Relaxed point defects in NbSeF9 (R3)

Each is one defect in a periodic cell, named by the atoms that it adds and removes. Nearby atoms may have rearranged, and its site needn't be the most stable one. Unless it was free, the lattice is the bulk crystal's, which may come from another functional.

One Nb vacancy (F72Nb7Se8, net moment 1 μB), relaxed in r2SCAN+rVV10:
87
Lattice="6.2576 -3.6129 9.5398 -6.2576 -3.6129 9.5398 0 0 -28.6195" pbc="T T T"
F 2.427 -1.494 -24.594
F 1.044 -1.645 -22.341
F -2.825 -3.099 -20.223
F -0.552 -1.126 -20.105
F 1.746 -2.763 -19.846
F -4.712 -3.496 -18.115
F 0.458 -2.641 -17.618
F 3.071 -3.839 -17.451
F -2.423 -2.176 -17.4
Se -3.081 -3.372 -16.389
F -1.792 -3.295 -15.292
F 1.427 -4.374 -15.093
F 0.881 -1.799 -15.132
F 3.495 -2.581 -14.991
Nb 0.121 -0.158 -14.65
Nb 2.772 -4.007 -13.859
F -0.548 -1.159 -12.952
F 2.358 -5.434 -12.777
F -0.493 -3.952 -12.802
F 4.418 -3.743 -12.822
F 1.927 -2.724 -12.818
F -2.644 -2.763 -12.644
Se -1.22 -2.77 -11.712
F 0.478 -5.769 -10.703
F -1.818 -4.003 -10.705
F -4.753 -3.391 -10.608
F -1.85 -1.533 -10.636
F 2.925 -3.94 -10.43
F 0.477 -2.865 -10.44
Nb 2.118 -2.781 -9.216
F -0.866 -5.984 -8.431
F 1.101 -1.486 -8.291
F 1.411 -4.172 -8.203
F 3.633 -2.546 -8.196
F -3.262 -4.688 -7.916
F -1.239 -3.286 -7.869
Se -1.88 -4.534 -6.916
Se -0.034 -0.026 -6.31
F -2.674 -3.451 -5.883
F 4.717 -4.168 -5.83
F 2.021 -2.629 -5.702
F -0.689 -1.46 -5.649
F -0.134 -4.242 -5.456
F 2.234 -5.333 -5.446
Nb 1.495 -3.854 -4.411
F -4.567 -3.467 -3.961
F 3.05 -3.708 -3.418
F 0.479 -2.699 -3.394
F 0.896 -5.282 -3.187
F -2.316 -2.003 -3.25
F -2.213 -4.444 -3.106
Se -2.995 -3.205 -2.266
Se 0.084 -7.114 -1.998
F 0.822 -1.224 -1.253
F -0.72 -5.914 -1.097
F -1.742 -3.063 -1.126
F -3.595 -4.909 -0.859
F 1.564 -4.002 -0.295
F 2.444 -4.04 0.795
F -0.533 -1.45 1.081
F -0.575 -4.204 1.721
F -2.739 -2.982 1.676
F 4.878 -3.73 2.037
Se -1.348 -3.033 2.679
F 0.839 -6.572 2.937
F -2.075 -4.182 3.678
F 2.857 -4.171 4.098
F -2.343 -1.573 4.126
F 0.4 -3.188 4.224
F -5.216 -3.623 4.682
F -0.52 -5.757 5.082
Nb 2.056 -2.978 5.261
F 3.571 -2.523 6.218
F 1.537 -4.319 6.445
F -2.983 -4.759 6.63
F -1.025 -3.414 6.835
F -0.903 -5.739 7.524
Se -1.904 -4.423 7.879
F 4.527 -3.835 8.605
F -2.752 -5.42 8.95
F 1.956 -5.318 8.986
F -0.761 -4.008 9.146
Nb 6.217 -3.624 9.377
Nb 1.525 -3.919 10.202
F 0.508 -5.231 11.053
F -2.354 -4.634 11.372
F -0.992 -6.11 13.606

One interstitial H atom (F72HNb8Se8, charge +1), loosely relaxed in r2SCAN+rVV10:
89
Lattice="6.2576 -3.6129 9.5398 -6.2576 -3.6129 9.5398 0 -7.2257 -9.5398" pbc="T T T"
F -1.877 -7.548 -3.241
F 0.745 -5.458 -3.21
F 1.389 -8.755 -3.101
Se 0.003 -7.216 -1.902
F -0.929 -6.077 -1.045
F -0.541 -8.52 -0.939
F 1.378 -6.962 -0.922
F -3.3 -7.752 -0.692
F 2.114 -9.805 -0.645
F 1.165 -4.082 -0.647
Nb -6.184 -10.802 -0.035
F 5.265 -9.565 1.034
F -0.828 -1.373 0.978
F -4.717 -10.738 1.166
F 0.379 -9.929 1.515
F -2.591 -6.262 1.519
F -4.863 -7.935 1.572
F 2.1 -5.473 1.553
F -0.68 -4.175 1.602
F 2.944 -11.037 1.678
F 1.757 -2.709 1.693
F -2.393 -9.203 1.797
F 2.888 -8.226 1.75
Se -1.431 -3.028 2.623
Se 4.292 -8.13 2.711
Se -2.861 -10.482 2.81
F 0.993 -8.416 3.746
F -1.931 -4.213 3.733
F -1.575 -7.378 3.769
F 3.579 -7.064 3.828
F 0.6 -5.645 3.828
F -1.539 -10.305 3.85
F -2.499 -1.628 4.017
F 1.245 -11.346 4.057
F 6.161 -7.915 4.058
F -4.171 -6.254 4.059
F 3.504 -9.787 4.168
F -3.883 -8.981 4.184
F 3.017 -4.132 4.174
F 0.511 -2.846 4.239
F -3.351 -12.274 4.274
Nb 0.008 -7.178 4.753
Nb 2.707 -11.252 5.234
Nb -4.807 -7.556 5.252
Nb 2.103 -2.923 5.268
F -0.623 -8.617 5.965
F 1.565 -7.039 5.98
F -0.908 -5.938 6.013
F 2.2 -12.78 6.196
F -5.883 -6.366 6.214
F 1.904 -9.999 6.385
F -3.314 -7.471 6.404
F 3.791 -2.768 6.418
F -0.548 -11.301 6.523
F 4.028 -8.091 6.541
F 3.851 -5.633 6.516
F -3.327 -4.691 6.512
F 1.484 -4.229 6.467
F -1.291 -3.295 6.55
F -2.777 -10.26 6.558
H 4.225 -3.192 7.387
Se -1.357 -10.167 7.513
Se 3.276 -6.903 7.513
Se -1.958 -4.543 7.519
F 4.665 -3.655 8.292
F 0.627 -12.975 8.446
F -5.421 -4.872 8.394
F 4.631 -6.792 8.548
F -2.73 -3.414 8.549
F -1.926 -11.397 8.562
F 0.476 -10.177 8.932
F -2.569 -8.768 8.926
F 2.665 -8.637 8.894
F -0.111 -4.204 8.878
F -2.893 -6.086 9.036
F 2.37 -5.27 8.98
Nb 2.125 -10.168 10.036
Nb -3.646 -7.587 10.088
Nb 1.442 -3.896 10.074
F 1.165 -8.82 11.132
F 0.751 -5.43 11.116
F -2.003 -7.421 11.188
F -1.325 -10.458 11.316
F 3.374 -6.691 11.285
F -2.064 -4.421 11.377
Se 0.002 -7.247 12.378
F -0.537 -8.561 13.328
F 1.439 -7.077 13.286
F -0.826 -6.112 13.354

One interstitial H atom (F72HNb8Se8, charge -1), loosely relaxed in r2SCAN+rVV10:
89
Lattice="6.2576 -3.6129 9.5398 -6.2576 -3.6129 9.5398 0 -7.2257 -9.5398" pbc="T T T"
F -1.855 -7.511 -3.225
F 0.79 -5.412 -3.196
F 1.541 -8.63 -2.895
Se 0.059 -7.177 -1.905
F -0.887 -6.022 -1.073
F -0.5 -8.469 -0.93
F -3.386 -7.325 -0.853
F 1.403 -6.892 -0.889
F 1.201 -4.082 -0.705
F 2.175 -9.79 -0.571
Nb -6.213 -10.848 0.056
F 5.404 -9.502 1.205
F -4.672 -10.675 1.292
F -2.408 -6.623 1.322
F -0.696 -4.202 1.437
F -0.604 -1.358 1.36
F 2.035 -5.515 1.509
F 0.438 -9.948 1.561
F -4.772 -7.558 1.579
F 2.989 -11.192 1.665
F -2.403 -9.258 1.706
F 2.954 -8.38 1.74
F 1.736 -2.735 1.695
Se -1.616 -3.143 2.455
Se 4.337 -8.142 2.717
Se -2.879 -10.49 2.778
H -0.403 -2.831 3.278
F 0.911 -8.311 3.62
F -2.086 -4.384 3.57
F 0.433 -5.537 3.722
F -1.5 -10.267 3.762
F -1.668 -7.375 3.847
F 3.503 -7.094 3.783
F 1.351 -11.432 3.971
F 3.602 -9.87 4.075
F 6.149 -7.786 4.146
F -4.162 -6.174 4.085
F -2.401 -1.697 4.111
F -3.933 -8.919 4.173
F 2.954 -4.08 4.231
F -3.276 -12.179 4.272
F 0.659 -2.522 4.496
Nb -0.019 -7.088 4.698
Nb 2.77 -11.287 5.205
Nb -4.762 -7.5 5.271
Nb 2.332 -2.799 5.46
F 1.641 -6.852 5.747
F -0.469 -8.476 6.011
F -0.887 -5.852 6.014
F 1.926 -9.902 6.149
F 2.189 -12.737 6.242
F -5.781 -6.321 6.316
F -3.244 -7.453 6.4
F 3.94 -2.601 6.41
F 4.028 -8.039 6.479
F 4.035 -5.582 6.536
F -0.355 -11.277 6.609
F -2.59 -10.281 6.597
F -3.319 -4.68 6.559
F 1.552 -4.134 6.554
F -1.3 -3.266 6.566
Se 3.243 -6.84 7.423
Se -1.931 -4.52 7.545
Se -1.178 -10.173 7.619
F 2.251 -8.499 8.405
F 0.684 -13.069 8.521
F -1.815 -11.401 8.62
F 4.489 -6.883 8.599
F -5.269 -4.946 8.65
F -2.707 -3.401 8.581
F 4.692 -3.878 8.661
F 0.449 -10.254 8.919
F -0.102 -4.104 8.867
F -2.522 -8.772 9.003
F 2.276 -5.328 8.978
F -2.809 -6.131 9.08
Nb 2.207 -9.772 10.041
Nb -3.666 -7.603 10.1
Nb 1.473 -3.91 10.078
F 2.87 -8.055 10.696
F 0.613 -8.8 10.958
F 0.679 -5.417 11.074
F -1.39 -10.448 11.298
F -2.102 -7.461 11.3
F -2.119 -4.482 11.375
Se -0.035 -7.262 12.34
F 1.513 -7.169 13.075
F -0.515 -8.58 13.323
F -0.704 -6.147 13.486

One interstitial H atom (F72HNb8Se8, atomic moments summing to 0.7 μB), loosely relaxed in r2SCAN+rVV10:
89
Lattice="6.2576 -3.6129 9.5398 -6.2576 -3.6129 9.5398 0 -7.2257 -9.5398" pbc="T T T"
F -1.909 -7.62 -3.172
F 0.687 -5.322 -3.183
F 1.27 -8.621 -3.086
Se -0.012 -7.174 -1.914
F -0.475 -8.511 -0.958
F 1.397 -6.898 -0.974
F -0.937 -6.089 -0.957
F 2.111 -9.777 -0.584
F -3.307 -7.749 -0.601
F 1.054 -4.016 -0.581
F -4.66 -10.634 1.016
F 5.364 -9.701 1.25
F -0.31 -1.534 1.196
H 0.568 -2.091 1.448
F 2.085 -5.48 1.518
F 0.445 -9.942 1.617
F -4.97 -7.887 1.571
F 2.987 -11.138 1.664
F -2.339 -9.152 1.712
F -2.743 -6.23 1.672
F 1.598 -2.713 1.683
F 2.854 -8.356 1.859
F -0.704 -4.606 1.921
Se -2.932 -10.392 2.733
Se 4.272 -8.17 2.795
Se -1.809 -3.821 2.981
F -1.607 -10.281 3.783
F 0.838 -8.311 3.906
F -1.59 -7.44 3.884
F 3.535 -7.102 3.885
F 1.166 -5.794 3.995
F -3.555 -12.048 4.108
F 1.249 -11.288 4.056
F 6.123 -7.755 4.078
F -4.165 -6.114 4.122
F 3.036 -3.916 4.097
F 3.544 -9.837 4.204
F -3.961 -8.844 4.2
F 0.522 -2.685 4.234
F -2.578 -1.743 4.153
F -1.086 -5.081 4.421
Nb -0.053 -6.942 4.861
Nb 2.694 -11.305 5.257
Nb -4.836 -7.443 5.28
Nb 2.142 -2.764 5.28
F -0.668 -8.627 5.961
F 1.511 -7.178 6.149
F 2.052 -12.773 6.247
F -5.925 -6.242 6.224
F -0.533 -11.225 6.292
F 3.718 -2.422 6.268
F -2.78 -10.156 6.389
F 1.951 -10.036 6.448
F 3.748 -5.64 6.416
F 1.477 -4.131 6.398
F 4.012 -8.097 6.526
F -3.375 -7.373 6.478
F -3.212 -4.637 6.458
F -0.774 -6.158 6.558
F -1.163 -3.303 6.587
Se -1.333 -10.118 7.301
Se 3.25 -6.889 7.47
Se -1.926 -4.464 7.581
F -1.923 -11.383 8.33
F 0.464 -12.832 8.382
F 4.651 -6.711 8.45
F -5.329 -4.767 8.378
F -2.761 -3.261 8.474
F 4.613 -3.927 8.677
F 0.469 -10.104 8.906
F -2.614 -8.713 8.858
F 2.182 -5.3 8.943
F 2.714 -8.634 8.952
F -0.188 -4.085 8.982
F -3.003 -6.035 9.084
Nb 0.022 -14.315 9.394
Nb 2.061 -10.131 10.042
Nb -3.659 -7.623 10.024
Nb 1.461 -3.889 10.102
F 1.068 -8.766 11.118
F 3.628 -6.709 11.149
F -2.131 -7.328 11.206
F 0.707 -5.423 11.151
F -1.434 -10.503 11.325
F -2.192 -4.397 11.335
Se -0.032 -7.174 12.375
F 1.461 -7.029 13.198
F -0.541 -8.474 13.368
F -0.784 -6.023 13.389

As in place of one Se atom (AsF72Nb8Se7, charge -1), relaxed in r2SCAN+rVV10:
88
Lattice="6.2576 -3.6129 9.5398 -6.2576 -3.6129 9.5398 0 -7.2257 -9.5398" pbc="T T T"
F 1.277 -8.771 -3.293
F -1.983 -7.565 -3.299
F 0.707 -5.357 -3.313
As -0.002 -7.224 -1.487
F 2.099 -9.841 -0.707
F -3.306 -7.738 -0.701
F 1.213 -4.113 -0.712
F -0.518 -8.612 -0.551
F 1.468 -7 -0.557
F -0.929 -6.09 -0.523
F -4.706 -10.671 1.18
F 5.337 -9.578 1.18
F -0.631 -1.423 1.189
F 3.011 -11.113 1.584
F 0.452 -10.016 1.579
F -4.87 -7.894 1.584
F -2.642 -6.223 1.586
F 2.187 -5.445 1.578
F 1.854 -2.682 1.577
F -2.402 -9.203 1.756
F 2.91 -8.322 1.766
F -0.51 -4.156 1.764
Se -2.964 -10.482 2.743
Se 4.303 -8.167 2.747
Se -1.339 -3.03 2.749
F -1.631 -10.355 3.805
F 0.942 -8.516 3.785
F -1.588 -7.398 3.787
F 3.526 -7.078 3.811
F 0.646 -5.765 3.783
F -1.893 -4.249 3.81
F -3.513 -12.259 4.046
F 1.218 -11.353 3.991
F 6.117 -7.747 4.042
F -4.188 -6.216 3.993
F 2.962 -4.102 3.996
F -2.611 -1.672 4.042
F 3.417 -9.784 4.15
F -3.915 -8.902 4.141
F 0.502 -2.986 4.155
Nb 0.001 -7.225 4.77
Nb 2.64 -11.261 5.247
Nb -4.812 -7.499 5.246
Nb 2.17 -2.918 5.252
F -0.686 -8.623 6.001
F 1.559 -7.12 5.996
F -0.869 -5.927 5.995
F 2.038 -12.764 6.206
F -5.817 -6.235 6.212
F 3.772 -2.684 6.21
F 1.793 -9.988 6.365
F -3.287 -7.402 6.365
F 1.493 -4.289 6.37
F -0.603 -11.378 6.474
F 3.897 -5.674 6.479
F -3.297 -4.627 6.479
F -2.824 -10.312 6.575
F 4.091 -8.13 6.577
F -1.265 -3.234 6.577
Se -1.387 -10.261 7.505
Se 3.323 -6.914 7.506
Se -1.934 -4.507 7.505
F 0.595 -12.973 8.507
F -5.273 -4.874 8.512
F 4.674 -3.842 8.513
F -1.934 -11.49 8.556
F 4.659 -6.773 8.56
F -2.724 -3.423 8.561
F 0.473 -10.187 8.941
F -2.528 -8.823 8.876
F 2.647 -8.622 8.882
F -2.799 -6.159 8.936
F 2.328 -5.342 8.938
F -0.115 -4.242 8.88
Nb 2.134 -10.157 10.033
Nb -3.604 -7.614 10.026
Nb 1.471 -3.916 10.029
F 1.135 -8.784 11.077
F -1.92 -7.437 11.074
F 0.779 -5.468 11.072
F -1.354 -10.503 11.308
F 3.512 -6.755 11.311
F -2.163 -4.42 11.306
Se -0.002 -7.227 12.349
F -0.57 -8.532 13.299
F 1.418 -7.065 13.289
F -0.849 -6.078 13.292
Nb -0.001 -7.228 19.042

As in place of one Se atom (AsF72Nb8Se7, charge +1), loosely relaxed in r2SCAN+rVV10:
88
Lattice="6.2576 -3.6129 9.5398 -6.2576 -3.6129 9.5398 0 -7.2257 -9.5398" pbc="T T T"
F 0.494 -5.908 -3.358
F 0.903 -8.319 -3.344
F -1.382 -7.47 -3.343
F 3.421 -9.526 -3.125
F -3.694 -9.026 -3.119
F 0.264 -3.127 -3.135
As -0.004 -7.232 -2.216
F -0.502 -8.584 -1.31
F 1.428 -6.982 -1.33
F -0.921 -6.106 -1.328
F 2.06 -9.755 -0.621
F -3.22 -7.734 -0.639
F 1.166 -4.174 -0.627
F -4.7 -10.735 1.185
F 5.382 -9.541 1.185
F -0.691 -1.405 1.198
F 0.352 -9.869 1.545
F -2.468 -6.216 1.535
F 2.11 -5.589 1.543
F -2.352 -9.273 1.601
F 2.949 -8.211 1.588
F -0.599 -4.163 1.597
F 2.869 -11.001 1.736
F -4.717 -7.837 1.706
F 1.843 -2.835 1.718
Se -2.916 -10.516 2.616
Se 4.304 -8.108 2.611
Se -1.389 -3.056 2.619
F -1.568 -10.42 3.665
F 3.559 -6.981 3.661
F -1.982 -4.278 3.661
F 1.099 -8.44 3.816
F -1.572 -7.561 3.781
F 0.517 -5.688 3.791
F -3.657 -12.2 4.094
F 6.133 -7.925 4.079
F -2.493 -1.579 4.093
F -3.999 -9.075 4.247
F 1.176 -11.324 4.273
F 3.622 -9.788 4.27
F -4.152 -6.233 4.288
F 2.942 -4.144 4.288
F 0.404 -2.828 4.26
Nb 0.004 -7.224 4.751
Nb 2.741 -11.21 5.235
Nb -4.842 -7.646 5.249
Nb 2.066 -2.84 5.252
F -0.495 -8.687 5.994
F 1.516 -6.904 5.996
F -1.033 -6.063 5.978
F -2.609 -10.366 6.489
F 2.21 -9.957 6.529
F 4.009 -7.921 6.49
F -3.488 -7.794 6.543
F 1.25 -3.929 6.546
F -1.417 -3.388 6.492
F -0.346 -11.344 6.576
F 3.749 -5.469 6.577
F -3.397 -4.859 6.579
Se -1.259 -10.256 7.532
Se 3.252 -6.799 7.533
Se -1.996 -4.616 7.531
F 0.686 -13.021 8.507
F -1.837 -11.499 8.545
F 4.621 -6.689 8.543
F -5.361 -4.942 8.518
F 4.655 -3.743 8.524
F -2.783 -3.498 8.549
F -2.548 -8.906 8.932
F 2.717 -8.591 8.926
F -0.18 -4.179 8.934
F 0.557 -10.184 9.012
F -2.837 -6.233 9.012
F 2.287 -5.254 9.022
Nb 2.232 -10.127 10.072
Nb -3.626 -7.708 10.075
Nb 1.393 -3.839 10.08
F -1.214 -10.491 11.232
F 1.289 -8.77 11.203
F -1.971 -7.576 11.196
F 3.439 -6.661 11.23
F 0.688 -5.348 11.193
F -2.198 -4.526 11.226
Se 0 -7.228 12.348
F -0.477 -8.566 13.313
F 1.399 -6.968 13.309
F -0.926 -6.144 13.305
Nb -0.004 -7.231 19.034

As in place of one Se atom (AsF144Nb16Se15, atomic moments summing to 0.9 μB), relaxed in r2SCAN+rVV10:
176
Lattice="0 0 -14.3098 -12.5153 7.2257 -4.7699 12.5153 7.2257 -4.7699" pbc="T T T"
F -0.64 13.03 -22.669
Se -1.346 11.422 -21.15
Se 6.255 10.837 -21.002
F -6.79 9.517 -20.062
F 5.719 9.516 -20.054
F -1.919 10.206 -20.095
F -4.839 11.034 -20.06
F -4.165 8.245 -19.749
F 8.353 8.251 -19.746
F 2.936 10.386 -19.673
F -2.493 12.838 -19.74
F 0.458 11.543 -19.631
Nb -4.814 6.931 -18.571
Nb 7.712 6.935 -18.567
Nb 2.097 11.616 -18.537
F -0.638 5.815 -17.875
F -10.956 7.385 -17.903
F 1.551 7.406 -17.874
F -0.915 8.5 -17.879
F -5.868 8.13 -17.584
F 6.654 8.127 -17.573
F -5.536 5.428 -17.489
F 6.995 5.439 -17.471
F 3.625 11.967 -17.508
F 1.098 13.059 -17.53
F -3.314 6.987 -17.425
F 9.214 7 -17.423
F -8.634 8.833 -17.376
F 1.392 10.309 -17.374
F -8.449 6.366 -17.329
F 4.053 6.389 -17.313
F 3.841 8.849 -17.339
F -3.335 9.752 -17.348
F -1.313 11.162 -17.315
Se -1.341 4.198 -16.363
Se -9.212 7.571 -16.379
Se -1.957 9.905 -16.35
Se 3.289 7.576 -16.343
Se 6.262 3.614 -16.235
F -1.914 2.975 -15.316
F -4.847 3.815 -15.289
F -7.14 4.735 -15.286
F 5.39 4.741 -15.287
F -7.872 7.682 -15.324
F 4.641 7.691 -15.304
F -5.289 9.558 -15.314
F 7.245 9.56 -15.308
F 4.679 10.628 -15.315
F -2.736 11.001 -15.298
F -0.538 13.073 -15.343
F 2.971 3.09 -14.973
F -2.534 5.61 -14.978
F 2.675 5.827 -14.964
F -9.864 5.87 -14.966
F -5.053 6.718 -14.979
F 2.081 11.856 -14.976
F 0.496 4.276 -14.861
F 7.528 6.713 -14.898
F -2.793 8.274 -14.869
F 9.77 8.286 -14.866
F 2.316 9.128 -14.865
F -0.14 10.216 -14.94
Nb -6.261 10.831 -14.335
Nb 2.159 4.307 -13.795
Nb -3.592 6.813 -13.801
Nb 9.018 6.831 -13.768
Nb 1.44 10.549 -13.791
F -0.907 1.274 -13.134
F -6.896 9.409 -13.105
F 5.639 9.414 -13.101
F -4.708 10.994 -13.11
F 3.721 4.626 -12.804
F -4.104 5.301 -12.814
F 10.769 6.973 -12.765
F 0.395 11.735 -12.782
F 8.565 5.333 -12.735
F 1.225 5.68 -12.696
F -1.931 6.937 -12.716
F -4.389 8.086 -12.656
F 0.743 9.033 -12.703
F 2.95 10.606 -12.654
F -3.331 2.556 -12.607
F 1.46 2.98 -12.646
F -1.287 3.951 -12.558
F -6.773 6.687 -12.581
F 5.756 6.709 -12.569
F 8.239 8.095 -12.605
F -2.384 12.439 -12.602
F -9.007 7.734 -12.547
F 3.517 7.751 -12.543
F -2.199 9.982 -12.546
Se -1.949 2.685 -11.611
Se -7.595 7.802 -11.582
Se 4.927 7.823 -11.572
Se -2.957 11.186 -11.594
Se 0.008 7.22 -11.464
As -12.512 7.225 -11.443
F -2.715 3.789 -10.553
F -5.632 5.089 -10.552
F -11.046 7.447 -10.575
F 0.984 13.18 -10.56
F 4.659 3.392 -10.536
F 6.866 5.083 -10.549
F -0.524 5.897 -10.515
F -8.157 6.578 -10.533
F 4.352 6.59 -10.537
F 1.421 7.418 -10.52
F -0.872 8.343 -10.519
F -1.612 11.301 -10.547
F -0.149 2.974 -10.2
F -3.287 6.71 -10.209
F 9.231 6.724 -10.204
F -8.77 9.221 -10.171
F 3.714 9.225 -10.196
F -3.583 9.447 -10.208
F 1.196 10.334 -10.205
F 2.295 1.848 -10.097
F 2.058 4.574 -10.134
F -5.763 7.889 -10.101
F 6.754 7.888 -10.091
F 3.46 11.889 -10.093
Nb -6.247 3.613 -9.567
Nb 1.412 3.229 -9.001
Nb -4.099 7.93 -9.031
Nb 8.423 7.935 -9.019
Nb 2.656 10.433 -9.026
F -4.694 3.777 -8.342
F -7.16 4.881 -8.342
F 5.334 4.867 -8.335
F 0.662 1.642 -7.999
F 0.345 4.376 -7.97
F -2.533 8.244 -8.045
F 9.974 8.244 -8.01
F 2.149 8.92 -8.035
F -4.801 6.603 -7.886
F 7.716 6.596 -7.884
F -5.04 9.306 -7.947
F 7.461 9.294 -7.928
F 4.31 10.553 -7.927
F 1.855 11.703 -7.879
F -2.188 2.781 -7.779
F 2.897 3.273 -7.838
F -2.398 5.239 -7.811
F 2.931 6.126 -7.798
F -9.582 6.165 -7.832
F 4.955 7.539 -7.771
F -7.545 7.555 -7.774
F -0.543 10.29 -7.838
F -2.772 11.365 -7.788
Se -2.953 3.968 -6.813
Se -8.209 6.294 -6.824
Se 4.311 6.281 -6.802
F -0.92 1.16 -5.806
F -1.613 4.095 -5.763
F 0.975 5.963 -5.773
F -1.586 7.028 -5.776
F 10.927 7.009 -5.792
F -8.98 7.401 -5.776
F 3.536 7.394 -5.762
F 0.614 8.721 -5.77
F -3.592 2.243 -5.397
F 1.211 3.096 -5.44
F -6.386 6.621 -5.438
F 6.135 6.624 -5.426
F 3.46 4.662 -5.323
F -3.944 5.512 -5.331
F 8.573 5.514 -5.328
Nb 0.001 7.236 -4.795
Nb 2.662 3.193 -4.254
F 2.155 1.696 -3.246
F 4.32 3.346 -3.16
F -0.544 3.075 -3.062
F 1.859 4.475 -3.118
F -2.764 4.145 -3.003
F 0.61 1.484 -1.027
Nb 0.003 0.001 -0.047

O in place of one F atom (F71Nb8OSe8, charge -1), loosely relaxed in r2SCAN+rVV10:
88
Lattice="6.2576 -3.6129 9.5398 -6.2576 -3.6129 9.5398 0 -7.2257 -9.5398" pbc="T T T"
F 2.595 -8.719 -5.408
F 1.189 -8.821 -3.137
F -1.964 -7.505 -3.143
F 0.67 -5.361 -3.124
Se -0.001 -7.231 -1.965
F -0.525 -8.552 -1.011
F 1.416 -7.028 -1.024
F -0.882 -6.122 -1.001
F 2.145 -9.827 -0.696
F -3.32 -7.706 -0.687
F 1.194 -4.122 -0.673
Nb -6.03 -10.81 0.197
O -4.512 -10.649 1.278
F 0.431 -9.868 1.428
F 5.421 -9.532 1.399
F 2.16 -5.578 1.445
F -0.527 -1.427 1.425
F -2.465 -9.209 1.537
F -2.536 -6.177 1.466
F 2.926 -11.078 1.699
F 2.987 -8.345 1.671
F -4.828 -7.763 1.696
F -0.506 -4.113 1.711
F 1.897 -2.816 1.68
Se -3.058 -10.495 2.516
Se 4.327 -8.157 2.722
Se -1.319 -3.013 2.736
F -1.537 -10.35 3.479
F 0.958 -8.525 3.742
F 3.474 -7.018 3.692
F 0.596 -5.795 3.718
F -1.959 -4.289 3.702
F -1.629 -7.427 3.752
F 1.18 -11.353 4.116
F 3.439 -9.792 4.248
F -4.094 -8.887 4.233
F 6.057 -7.709 4.168
F -4.192 -6.13 4.17
F 2.97 -4.214 4.158
F -2.561 -1.616 4.151
F 0.465 -3.07 4.261
Nb -0.027 -7.26 4.716
Nb 2.631 -11.247 5.3
Nb -4.848 -7.471 5.317
Nb 2.149 -2.97 5.308
F -0.922 -5.973 5.947
F -0.675 -8.668 5.955
F 1.52 -7.088 5.951
F 2.129 -12.756 6.301
F -5.905 -6.289 6.332
F 3.7 -2.669 6.324
F 1.821 -9.973 6.444
F -0.553 -11.42 6.459
F -2.779 -10.354 6.503
F 4.047 -8.046 6.523
F -3.334 -7.447 6.455
F 3.874 -5.583 6.504
F -3.307 -4.691 6.483
F 1.42 -4.298 6.461
F -1.273 -3.3 6.5
Se -1.361 -10.299 7.461
Se 3.295 -6.848 7.492
Se -1.923 -4.548 7.475
F -1.932 -11.513 8.514
F 4.63 -6.763 8.546
F -2.69 -3.429 8.509
F 0.596 -12.929 8.629
F -5.245 -4.895 8.613
F -2.548 -8.883 8.84
F 4.779 -3.846 8.84
F 2.663 -8.587 8.861
F -0.105 -4.2 8.86
F 0.472 -10.115 8.99
F -2.763 -6.22 8.955
F 2.319 -5.336 8.986
Nb 2.141 -10.107 10.043
Nb -3.587 -7.658 10.024
Nb 1.476 -3.886 10.037
F 1.242 -8.69 11.119
F -1.919 -7.572 11.107
F 0.704 -5.373 11.116
F -2.26 -4.515 11.166
F -1.27 -10.52 11.292
F 3.542 -6.628 11.276
Se -0.009 -7.188 12.358
F -0.515 -8.518 13.31
F 1.403 -6.966 13.301
F -0.914 -6.085 13.299

O in place of one F atom (F71Nb8OSe8, charge +1), loosely relaxed in r2SCAN+rVV10:
88
Lattice="6.2576 -3.6129 9.5398 -6.2576 -3.6129 9.5398 0 -7.2257 -9.5398" pbc="T T T"
F 0.793 -5.453 -3.358
F 1.197 -8.721 -3.249
F -1.873 -7.51 -3.163
Se -0.044 -7.232 -1.867
F -0.596 -8.574 -0.983
F 1.36 -7.072 -0.898
F -0.912 -6.093 -0.945
F 1.271 -4.161 -0.851
F 2.125 -9.821 -0.731
F -3.231 -7.665 -0.655
Nb -6.089 -10.795 0.245
F 5.329 -9.511 1.287
F -0.711 -1.383 1.301
F 0.4 -9.893 1.439
F 2.062 -5.558 1.437
F -2.559 -6.191 1.537
F -4.885 -7.766 1.625
F -0.651 -4.157 1.645
F 1.764 -2.825 1.56
F 2.967 -11.012 1.666
F 2.904 -8.273 1.699
O -4.72 -10.685 1.807
F -2.638 -9.294 1.826
Se -3.347 -10.56 2.726
Se 4.257 -8.099 2.712
Se -1.44 -3.059 2.69
F 1.087 -8.457 3.732
F -1.494 -7.47 3.701
F -2.01 -4.302 3.717
F -3.936 -11.86 3.837
F -2.01 -10.47 3.807
F -4.125 -9.401 3.828
F 3.484 -6.984 3.755
F 0.646 -5.685 3.854
F 2.936 -3.867 3.943
F -4.082 -6.454 3.985
F 1.224 -11.304 4.128
F -2.545 -1.638 4.119
F 3.532 -9.797 4.211
F 6.166 -7.762 4.155
F 0.476 -2.857 4.204
Nb 0.056 -7.251 4.734
Nb 2.694 -11.229 5.289
Nb 2.053 -2.938 5.301
Nb -4.879 -7.419 5.365
F -0.574 -8.695 5.917
F 1.595 -7.065 5.984
F -0.906 -6.026 5.983
F 3.679 -2.314 5.975
F -3.216 -7.719 6.17
F 2.184 -12.717 6.311
F 1.945 -9.929 6.431
F -5.682 -6.126 6.386
F 1.563 -4.301 6.44
F -0.461 -11.395 6.511
F 3.927 -5.575 6.515
F -3.278 -4.779 6.521
F -1.253 -3.358 6.506
F -2.745 -10.421 6.565
F 4.145 -8.025 6.566
Se -1.31 -10.285 7.495
Se 3.342 -6.842 7.521
Se -1.883 -4.608 7.506
F -2.648 -3.483 8.54
F -1.802 -11.517 8.571
F 4.687 -6.711 8.567
F 5.02 -3.706 8.558
F -0.047 -4.229 8.823
F 0.936 -12.959 8.878
F 0.531 -10.088 8.923
F -2.553 -8.943 8.875
F 2.726 -8.544 8.907
F -2.757 -6.264 8.904
F -5.059 -4.852 8.88
F 2.423 -5.265 8.975
Nb 2.16 -10.084 10.044
Nb -3.613 -7.686 9.993
Nb 1.485 -3.873 10.044
F 1.223 -8.695 11.133
F -1.982 -7.534 11.09
F 0.758 -5.383 11.098
F -1.342 -10.456 11.295
F 3.399 -6.661 11.287
F -2.458 -4.513 11.388
Se -0.006 -7.188 12.337
F -0.529 -8.516 13.293
F 1.408 -7.005 13.28
F -0.876 -6.064 13.286
